Relaxed structures from a DFT study of the etch step (*Si)SiF3 + F(g) → *Si• + SiF4(g) (F• breaking the last Si-Si back bond; once the site has reacted with 2 F2) on Si(110), with one F on each top Si atom

They can include metastable forms and reference structures, such as a clean host or a free molecule. Learned potentials proposed many of the starting structures, and made any amorphous part.

A slab (F12H12Si60), relaxed in r2SCAN+rVV10 with the first 24 atoms held:
84
Lattice="11.531 0 0 0 10.8715 0 0 0 22.5" pbc="T T F"
H 0 0.874 6
H 3.844 0.874 6
H 7.687 0.874 6
H 1.922 3.203 6
H 5.766 3.203 6
H 9.609 3.203 6
H 0 6.309 6
H 3.844 6.309 6
H 7.687 6.309 6
H 1.922 8.639 6
H 5.766 8.639 6
H 9.609 8.639 6
Si 0 0 7.214
Si 3.844 0 7.214
Si 7.687 0 7.214
Si 1.922 4.077 7.214
Si 5.766 4.077 7.214
Si 9.609 4.077 7.214
Si 0 5.436 7.214
Si 3.844 5.436 7.214
Si 7.687 5.436 7.214
Si 1.922 9.513 7.214
Si 5.766 9.513 7.214
Si 9.609 9.513 7.214
Si -0.001 1.361 9.127
Si 3.845 1.359 9.127
Si 7.689 1.358 9.128
Si 1.922 2.719 9.127
Si 5.766 2.717 9.127
Si 9.61 2.718 9.128
Si 0.001 6.794 9.128
Si 3.842 6.794 9.128
Si 7.687 6.795 9.128
Si 1.922 8.153 9.128
Si 5.766 8.153 9.128
Si 9.61 8.153 9.127
Si 1.923 4.078 11.046
Si 5.765 4.078 11.045
Si 9.609 4.079 11.045
Si 0.001 5.432 11.045
Si 3.844 5.435 11.046
Si 7.687 5.433 11.045
Si 1.922 9.514 11.045
Si 5.766 9.514 11.045
Si 9.611 9.512 11.044
Si 0.001 10.869 11.044
Si 3.845 10.869 11.046
Si 7.689 10.869 11.045
Si 0 1.355 12.964
Si 3.846 1.352 12.969
Si 7.687 1.353 12.967
Si 1.923 2.722 12.967
Si 5.766 2.722 12.965
Si 9.609 2.722 12.966
Si 0.002 6.788 12.967
Si 3.845 6.791 12.967
Si 7.687 6.789 12.966
Si 1.923 8.158 12.966
Si 5.767 8.16 12.967
Si 9.611 8.156 12.965
Si 1.923 4.082 14.895
Si 5.764 4.083 14.893
Si 9.608 4.082 14.896
Si 0 5.428 14.896
Si 3.844 5.43 14.896
Si 7.687 5.428 14.894
Si 1.923 9.518 14.895
Si 5.766 9.518 14.899
Si 9.611 9.517 14.893
Si 0.001 10.865 14.89
Si 3.845 10.864 14.901
Si 7.689 10.862 14.895
F 3.842 0.944 16.191
F 7.696 0.943 16.185
F 11.53 0.947 16.179
F 1.927 3.129 16.184
F 5.766 3.125 16.179
F 9.607 3.13 16.186
F 0.003 6.377 16.187
F 3.845 6.383 16.186
F 7.688 6.38 16.184
F 1.913 8.564 16.183
F 5.764 8.561 16.186
F 9.613 8.563 16.181

A slab (F14H12Si60), relaxed in r2SCAN+rVV10 with the first 24 atoms held:
86
Lattice="11.531 0 0 0 10.8715 0 0 0 22.5" pbc="T T F"
H 0 0.874 6
H 3.844 0.874 6
H 7.687 0.874 6
H 1.922 3.203 6
H 5.766 3.203 6
H 9.609 3.203 6
H 0 6.309 6
H 3.844 6.309 6
H 7.687 6.309 6
H 1.922 8.639 6
H 5.766 8.639 6
H 9.609 8.639 6
Si 0 0 7.214
Si 3.844 0 7.214
Si 7.687 0 7.214
Si 1.922 4.077 7.214
Si 5.766 4.077 7.214
Si 9.609 4.077 7.214
Si 0 5.436 7.214
Si 3.844 5.436 7.214
Si 7.687 5.436 7.214
Si 1.922 9.513 7.214
Si 5.766 9.513 7.214
Si 9.609 9.513 7.214
Si 3.845 1.356 9.127
Si 7.689 1.355 9.143
Si 11.524 1.368 9.115
Si 1.925 2.712 9.125
Si 5.764 2.717 9.132
Si 9.603 2.723 9.128
Si 0.006 6.79 9.127
Si 3.847 6.798 9.128
Si 7.685 6.798 9.126
Si 9.616 8.146 9.117
Si 1.921 8.158 9.141
Si 5.767 8.157 9.127
Si 11.519 0.021 11.031
Si 1.933 4.075 11.038
Si 9.599 4.089 11.043
Si 0.012 5.421 11.039
Si 3.84 5.437 11.047
Si 7.678 5.434 11.041
Si 5.774 9.519 11.043
Si 9.62 9.494 11.033
Si 3.842 10.863 11.041
Si 5.769 4.074 11.056
Si 1.901 9.541 11.055
Si 7.709 10.851 11.062
Si 11.527 1.43 12.913
Si 5.802 2.649 12.925
Si 3.796 6.874 12.903
Si 9.614 8.082 12.914
Si 3.852 1.339 12.96
Si 7.725 1.282 13.023
Si 1.961 2.747 12.974
Si 9.584 2.742 12.963
Si 0.029 6.773 12.954
Si 7.653 6.758 12.978
Si 1.881 8.237 13.01
Si 5.758 8.164 12.96
Si 11.469 0.079 14.803
Si 9.677 9.433 14.805
Si 3.86 0.007 14.902
Si 1.976 4.081 14.923
Si 9.625 4.105 14.889
Si 0.027 5.415 14.881
Si 7.672 5.428 14.933
Si 5.747 9.494 14.901
Si 1.86 9.663 14.945
Si 7.746 10.709 14.948
Si 6.16 3.615 15.032
Si 3.487 5.895 15.002
F 4.902 5.962 15.743
F 7.037 2.544 15.823
F 4.795 3.53 15.857
F 2.665 6.946 15.869
F 11.383 1.005 16.108
F 9.776 8.504 16.107
F 3.936 0.951 16.196
F 1.972 3.121 16.2
F 9.678 3.184 16.199
F 11.519 6.34 16.187
F 7.67 6.4 16.201
F 5.675 8.556 16.199
F 7.937 0.403 16.433
F 1.657 9.065 16.414

A slab (F14H12Si60), relaxed in r2SCAN+rVV10 with the first 24 atoms held:
86
Lattice="11.531 0 0 0 10.8715 0 0 0 22.5" pbc="T T F"
H 0 0.874 6
H 3.844 0.874 6
H 7.687 0.874 6
H 1.922 3.203 6
H 5.766 3.203 6
H 9.609 3.203 6
H 0 6.309 6
H 3.844 6.309 6
H 7.687 6.309 6
H 1.922 8.639 6
H 5.766 8.639 6
H 9.609 8.639 6
Si 0 0 7.214
Si 3.844 0 7.214
Si 7.687 0 7.214
Si 1.922 4.077 7.214
Si 5.766 4.077 7.214
Si 9.609 4.077 7.214
Si 0 5.436 7.214
Si 3.844 5.436 7.214
Si 7.687 5.436 7.214
Si 1.922 9.513 7.214
Si 5.766 9.513 7.214
Si 9.609 9.513 7.214
Si 0.007 1.367 9.116
Si 3.842 1.355 9.142
Si 7.687 1.356 9.127
Si 1.928 2.723 9.127
Si 5.768 2.716 9.13
Si 9.607 2.713 9.126
Si 3.846 6.8 9.126
Si 7.685 6.797 9.129
Si 11.525 6.789 9.127
Si 1.915 8.145 9.116
Si 5.765 8.157 9.127
Si 9.61 8.158 9.142
Si 0.011 0.02 11.032
Si 1.933 4.09 11.042
Si 5.761 4.075 11.05
Si 9.599 4.077 11.039
Si 3.853 5.436 11.039
Si 7.691 5.438 11.05
Si 11.52 5.422 11.042
Si 1.911 9.493 11.032
Si 5.76 9.52 11.043
Si 7.692 10.865 11.043
Si 9.63 9.537 11.058
Si 3.822 10.848 11.059
Si 0.004 1.431 12.914
Si 5.724 2.645 12.913
Si 7.729 6.868 12.912
Si 1.918 8.083 12.914
Si 3.805 1.279 13.018
Si 7.679 1.344 12.961
Si 1.949 2.741 12.959
Si 9.571 2.751 12.976
Si 3.881 6.762 12.976
Si 11.504 6.773 12.959
Si 5.774 8.169 12.961
Si 9.648 8.233 13.015
Si 0.064 0.08 14.803
Si 1.856 9.434 14.805
Si 7.672 0.011 14.904
Si 1.925 4.102 14.886
Si 9.572 4.083 14.928
Si 3.876 5.43 14.928
Si 11.522 5.412 14.885
Si 5.784 9.5 14.904
Si 9.672 9.667 14.945
Si 3.783 10.714 14.949
Si 5.388 3.617 15.016
Si 8.059 5.895 15.015
F 4.535 2.553 15.839
F 6.776 3.536 15.804
F 6.666 5.968 15.794
F 8.904 6.959 15.847
F 0.153 1.006 16.108
F 1.762 8.506 16.108
F 7.603 0.949 16.201
F 9.574 3.119 16.202
F 1.876 3.18 16.195
F 0.037 6.334 16.194
F 3.876 6.396 16.201
F 5.858 8.559 16.199
F 3.586 0.422 16.428
F 9.873 9.083 16.421

A slab (F16H12Si60), relaxed in r2SCAN+rVV10 with the first 24 atoms held:
88
Lattice="11.531 0 0 0 10.8715 0 0 0 22.5" pbc="T T F"
H 0 0.874 6
H 3.844 0.874 6
H 7.687 0.874 6
H 1.922 3.203 6
H 5.766 3.203 6
H 9.609 3.203 6
H 0 6.309 6
H 3.844 6.309 6
H 7.687 6.309 6
H 1.922 8.639 6
H 5.766 8.639 6
H 9.609 8.639 6
Si 0 0 7.214
Si 3.844 0 7.214
Si 7.687 0 7.214
Si 1.922 4.077 7.214
Si 5.766 4.077 7.214
Si 9.609 4.077 7.214
Si 0 5.436 7.214
Si 3.844 5.436 7.214
Si 7.687 5.436 7.214
Si 1.922 9.513 7.214
Si 5.766 9.513 7.214
Si 9.609 9.513 7.214
Si 0.015 1.394 9.096
Si 3.849 1.364 9.131
Si 7.676 1.37 9.121
Si 1.942 2.731 9.128
Si 9.601 2.72 9.12
Si 0.006 6.781 9.123
Si 7.67 6.791 9.122
Si 1.923 8.142 9.134
Si 5.753 8.149 9.123
Si 9.613 8.132 9.101
Si 5.763 2.743 9.185
Si 3.849 6.773 9.154
Si 9.65 9.565 10.944
Si 0.018 0.049 10.997
Si 9.579 4.088 11.029
Si 0.004 5.393 11.022
Si 1.897 9.513 11.048
Si 5.746 9.522 11.026
Si 7.69 10.838 10.999
Si 3.817 10.857 11.032
Si 1.943 4.07 11.063
Si 3.854 5.436 11.113
Si 7.673 5.453 11.054
Si 5.769 4.056 11.188
Si 7.772 6.975 12.838
Si 9.72 8.21 12.815
Si 11.502 1.432 12.894
Si 9.542 2.718 12.931
Si 0.018 6.762 12.907
Si 7.712 1.222 12.962
Si 3.799 1.259 12.999
Si 1.941 2.731 12.995
Si 3.858 6.843 13.002
Si 1.896 8.16 12.978
Si 5.774 8.226 12.974
Si 5.776 2.535 13.063
F 6.244 5.09 14.387
Si 7.739 5.655 14.729
Si 11.448 0.087 14.78
Si 9.496 4.095 14.834
Si 11.425 5.417 14.829
Si 9.676 9.44 14.778
Si 1.834 4.09 14.928
Si 1.747 9.549 14.89
Si 7.77 10.73 14.91
Si 3.717 10.758 14.94
Si 5.736 9.527 14.959
Si 3.392 5.867 15.111
Si 5.743 2.865 15.397
F 2.477 6.992 15.782
F 4.336 3.364 15.903
F 5.806 1.401 16.003
F 9.759 8.439 16.027
F 11.41 1.015 16.083
F 4.599 5.833 16.134
F 7.611 6.43 16.098
F 3.424 0.775 16.245
F 8.159 0.765 16.18
F 1.717 3.171 16.228
F 9.534 3.226 16.172
F 6.859 3.596 16.247
F 11.378 6.297 16.166
F 5.697 8.508 16.196
F 1.438 9.033 16.377

A slab (F16H12Si60), relaxed in r2SCAN+rVV10 with the first 24 atoms held:
88
Lattice="11.531 0 0 0 10.8715 0 0 0 25" pbc="T T F"
H 0 0.874 6
H 3.844 0.874 6
H 7.687 0.874 6
H 1.922 3.203 6
H 5.766 3.203 6
H 9.609 3.203 6
H 0 6.309 6
H 3.844 6.309 6
H 7.687 6.309 6
H 1.922 8.639 6
H 5.766 8.639 6
H 9.609 8.639 6
Si 0 0 7.214
Si 3.844 0 7.214
Si 7.687 0 7.214
Si 1.922 4.077 7.214
Si 5.766 4.077 7.214
Si 9.609 4.077 7.214
Si 0 5.436 7.214
Si 3.844 5.436 7.214
Si 7.687 5.436 7.214
Si 1.922 9.513 7.214
Si 5.766 9.513 7.214
Si 9.609 9.513 7.214
Si 0.014 1.395 9.096
Si 3.849 1.363 9.133
Si 7.677 1.37 9.122
Si 1.942 2.732 9.128
Si 9.601 2.72 9.121
Si 0.006 6.78 9.123
Si 7.67 6.79 9.123
Si 1.924 8.142 9.135
Si 5.754 8.15 9.124
Si 9.615 8.131 9.1
Si 5.763 2.742 9.184
Si 3.849 6.772 9.154
Si 9.65 9.563 10.943
Si 0.019 0.05 10.996
Si 9.58 4.089 11.03
Si 0.004 5.393 11.022
Si 1.897 9.514 11.048
Si 5.746 9.522 11.028
Si 7.69 10.838 10.999
Si 3.817 10.858 11.036
Si 1.944 4.07 11.063
Si 3.856 5.436 11.113
Si 7.674 5.453 11.054
Si 5.77 4.056 11.186
Si 7.772 6.975 12.84
Si 9.719 8.21 12.815
Si 11.503 1.435 12.892
Si 9.543 2.718 12.931
Si 0.018 6.763 12.907
Si 7.714 1.22 12.963
Si 3.799 1.257 13.006
Si 1.943 2.732 12.997
Si 3.859 6.843 13.002
Si 1.898 8.161 12.977
Si 5.775 8.226 12.976
Si 5.777 2.533 13.057
F 6.241 5.087 14.383
Si 7.736 5.653 14.729
Si 11.449 0.088 14.776
Si 9.497 4.096 14.834
Si 11.425 5.419 14.829
Si 9.677 9.44 14.777
Si 1.833 4.091 14.928
Si 1.745 9.548 14.891
Si 7.77 10.729 14.913
Si 5.737 9.524 14.963
Si 3.718 10.756 14.953
Si 3.392 5.868 15.11
Si 5.742 2.869 15.386
F 2.48 6.994 15.783
F 4.333 3.365 15.888
F 5.806 1.405 15.992
F 9.76 8.436 16.023
F 11.412 1.015 16.08
F 4.6 5.83 16.133
F 7.607 6.424 16.1
F 8.159 0.763 16.183
F 1.717 3.174 16.229
F 9.533 3.227 16.173
F 6.853 3.6 16.242
F 11.383 6.295 16.169
F 5.699 8.503 16.2
F 3.427 0.769 16.262
F 1.418 9.024 16.371

A slab (F17H12Si60, net moment 1 μB), relaxed in r2SCAN+rVV10 with the first 24 atoms held:
89
Lattice="11.531 0 0 0 10.8715 0 0 0 25" pbc="T T F"
H 0 0.874 6
H 3.844 0.874 6
H 7.687 0.874 6
H 1.922 3.203 6
H 5.766 3.203 6
H 9.609 3.203 6
H 0 6.309 6
H 3.844 6.309 6
H 7.687 6.309 6
H 1.922 8.639 6
H 5.766 8.639 6
H 9.609 8.639 6
Si 0 0 7.214
Si 3.844 0 7.214
Si 7.687 0 7.214
Si 1.922 4.077 7.214
Si 5.766 4.077 7.214
Si 9.609 4.077 7.214
Si 0 5.436 7.214
Si 3.844 5.436 7.214
Si 7.687 5.436 7.214
Si 1.922 9.513 7.214
Si 5.766 9.513 7.214
Si 9.609 9.513 7.214
Si 0.009 1.37 9.118
Si 3.845 1.354 9.14
Si 7.686 1.362 9.13
Si 1.932 2.723 9.13
Si 5.765 2.721 9.122
Si 9.608 2.719 9.13
Si 0 6.787 9.125
Si 3.842 6.791 9.142
Si 7.679 6.796 9.124
Si 1.917 8.146 9.132
Si 9.611 8.144 9.117
Si 5.76 8.156 9.13
Si 0.013 0.005 11.023
Si 5.761 4.073 11.042
Si 9.594 4.094 11.042
Si 0.001 5.424 11.042
Si 7.678 5.451 11.05
Si 5.763 9.524 11.045
Si 9.63 9.528 11.009
Si 7.697 10.866 11.044
Si 1.932 4.083 11.053
Si 3.852 5.441 11.078
Si 1.911 9.487 11.064
Si 3.821 10.847 11.055
Si 5.717 2.574 12.812
Si 11.498 1.395 12.913
Si 7.734 6.875 12.928
Si 9.663 8.191 12.926
Si 3.797 1.298 12.999
Si 7.676 1.34 12.974
Si 1.92 2.718 12.965
Si 9.582 2.742 12.961
Si 0.019 6.768 12.964
Si 3.889 6.792 13.012
Si 1.933 8.136 13.008
Si 5.782 8.198 12.982
F 6.584 4.474 14.526
Si 11.47 0.061 14.826
Si 7.809 5.475 14.796
Si 1.949 4.026 14.918
Si 9.665 4.068 14.911
Si 0.042 5.404 14.891
Si 1.807 9.549 14.908
Si 5.732 9.529 14.935
Si 9.599 9.524 14.861
Si 3.767 10.812 14.948
Si 7.672 10.855 14.908
Si 3.586 5.696 15.098
F 5.504 2.5 15.92
F 4.835 5.317 15.997
F 2.907 6.855 15.956
F 11.482 1.006 16.121
F 7.527 6.268 16.134
F 9.624 8.533 16.124
F 7.764 0.943 16.197
F 1.932 3.055 16.191
F 9.606 3.132 16.207
F 0.024 6.354 16.183
F 5.721 8.518 16.183
F 3.655 0.784 16.314
F 1.578 8.881 16.345
Si 5.643 2.741 17.466
F 6.87 3.679 17.683
F 4.346 3.412 18.006
F 5.862 1.386 18.201

A slab (F13H12Si59, net moment 1 μB), relaxed in r2SCAN+rVV10 with the first 24 atoms held:
84
Lattice="11.531 0 0 0 10.8715 0 0 0 25" pbc="T T F"
H 0 0.874 6
H 3.844 0.874 6
H 7.687 0.874 6
H 1.922 3.203 6
H 5.766 3.203 6
H 9.609 3.203 6
H 0 6.31 6
H 3.844 6.31 6
H 7.687 6.31 6
H 1.922 8.639 6
H 5.766 8.639 6
H 9.609 8.639 6
Si 0 0 7.214
Si 3.844 0 7.214
Si 7.687 0 7.214
Si 1.922 4.077 7.214
Si 5.766 4.077 7.214
Si 9.609 4.077 7.214
Si 0 5.436 7.214
Si 3.844 5.436 7.214
Si 7.687 5.436 7.214
Si 1.922 9.513 7.214
Si 5.766 9.513 7.214
Si 9.609 9.513 7.214
Si 0.006 1.365 9.122
Si 3.846 1.36 9.127
Si 7.688 1.365 9.132
Si 1.927 2.723 9.131
Si 5.766 2.726 9.128
Si 9.611 2.723 9.133
Si -0.001 6.788 9.125
Si 3.842 6.791 9.141
Si 7.684 6.794 9.127
Si 1.916 8.145 9.133
Si 9.611 8.146 9.121
Si 5.764 8.151 9.125
Si 9.605 4.098 11.048
Si 5.769 9.518 11.036
Si 9.622 9.516 11.025
Si 3.824 10.836 11.018
Si 0.008 10.869 11.028
Si 7.699 10.866 11.044
Si 1.928 4.089 11.051
Si 5.762 4.079 11.051
Si 0.007 5.444 11.054
Si 3.848 5.444 11.077
Si 7.683 5.446 11.053
Si 1.91 9.487 11.066
Si 5.721 2.593 12.834
Si 3.807 1.303 12.932
Si 11.505 1.389 12.917
Si 7.677 1.343 12.97
Si 1.925 2.713 12.954
Si 9.589 2.737 12.961
Si 0.031 6.8 12.979
Si 3.876 6.798 13.01
Si 7.718 6.837 12.954
Si 1.947 8.182 13.043
Si 5.781 8.177 12.964
Si 9.642 8.182 12.955
F 6.628 4.361 14.682
Si 11.481 0.072 14.846
Si 7.81 5.434 14.835
Si 3.842 0.014 14.902
Si 1.961 4.017 14.91
Si 9.693 4.067 14.907
Si 0.064 5.41 14.884
Si 5.743 9.515 14.897
Si 9.602 9.541 14.883
Si 7.663 10.864 14.909
Si 1.866 9.625 14.957
Si 3.584 5.697 15.097
F 2.868 6.845 15.94
F 4.831 5.345 15.998
F 3.938 1.026 16.144
F 11.461 1.029 16.133
F 7.648 0.966 16.184
F 1.917 3.057 16.19
F 9.64 3.133 16.206
F 0.038 6.348 16.185
F 7.563 6.255 16.164
F 5.702 8.517 16.155
F 9.63 8.557 16.151
F 1.678 8.952 16.395

A slab (F13H12Si59, net moment 1 μB), relaxed in r2SCAN+rVV10 with the first 24 atoms held:
84
Lattice="11.531 0 0 0 10.8715 0 0 0 25" pbc="T T F"
H 0 0.874 6
H 3.844 0.874 6
H 7.687 0.874 6
H 1.922 3.203 6
H 5.766 3.203 6
H 9.609 3.203 6
H 0 6.309 6
H 3.844 6.309 6
H 7.687 6.309 6
H 1.922 8.639 6
H 5.766 8.639 6
H 9.609 8.639 6
Si 0 0 7.214
Si 3.844 0 7.214
Si 7.687 0 7.214
Si 1.922 4.077 7.214
Si 5.766 4.077 7.214
Si 9.609 4.077 7.214
Si 0 5.436 7.214
Si 3.844 5.436 7.214
Si 7.687 5.436 7.214
Si 1.922 9.513 7.214
Si 5.766 9.513 7.214
Si 9.609 9.513 7.214
Si 0.008 1.366 9.122
Si 3.845 1.361 9.127
Si 7.687 1.365 9.13
Si 1.928 2.724 9.131
Si 5.766 2.726 9.127
Si 9.611 2.723 9.133
Si -0.001 6.788 9.126
Si 3.841 6.79 9.142
Si 7.683 6.794 9.126
Si 1.915 8.145 9.134
Si 9.611 8.144 9.119
Si 5.762 8.151 9.125
Si 9.604 4.098 11.048
Si 5.767 9.518 11.035
Si 9.624 9.519 11.02
Si 3.822 10.837 11.018
Si 0.009 10.87 11.028
Si 7.697 10.864 11.04
Si 1.927 4.089 11.052
Si 5.762 4.079 11.051
Si 0.006 5.443 11.055
Si 3.847 5.444 11.081
Si 7.684 5.448 11.052
Si 1.91 9.484 11.069
Si 5.721 2.58 12.823
Si 3.8 1.301 12.936
Si 11.501 1.388 12.918
Si 7.724 6.849 12.946
Si 9.647 8.191 12.95
Si 7.677 1.336 12.968
Si 1.919 2.714 12.956
Si 9.585 2.737 12.96
Si 0.029 6.801 12.98
Si 3.88 6.792 13.019
Si 1.949 8.177 13.046
Si 5.78 8.178 12.964
F 6.59 4.399 14.621
Si 11.478 0.071 14.847
Si 7.794 5.441 14.819
Si 3.839 0.01 14.906
Si 1.94 4.02 14.911
Si 9.671 4.066 14.907
Si 0.042 5.411 14.885
Si 5.741 9.513 14.898
Si 9.6 9.541 14.883
Si 7.66 10.862 14.908
Si 1.861 9.621 14.959
Si 3.573 5.689 15.107
F 2.881 6.852 15.949
F 4.8 5.297 16.021
F 3.937 1.024 16.146
F 11.459 1.027 16.135
F 9.625 8.549 16.145
F 7.644 0.968 16.18
F 1.9 3.059 16.191
F 9.624 3.132 16.206
F 7.529 6.247 16.153
F 0.025 6.348 16.187
F 5.703 8.514 16.156
F 1.67 8.945 16.396
